Relaxed crystal structures

K4OsO6 (R-3c), relaxed in r2SCAN:
{"group": "R-3c", "cell": {"a": 10.046, "c": 12.797}, "sites": [["K", "6a", 0, 0, 0.25], ["K", "18e", 0.3563, 0, 0.25], ["Os", "6b", 0, 0, 0], ["O", "36f", 0.0178, 0.1589, 0.4159]]}

Ca4ZrO6 (R-3c), relaxed in r2SCAN:
{"group": "R-3c", "cell": {"a": 9.551, "c": 11.479}, "sites": [["Ca", "6a", 0, 0, 0.25], ["Ca", "18e", 0.3485, 0, 0.25], ["Zr", "6b", 0, 0, 0], ["O", "36f", 0.0322, 0.1906, 0.3922]]}
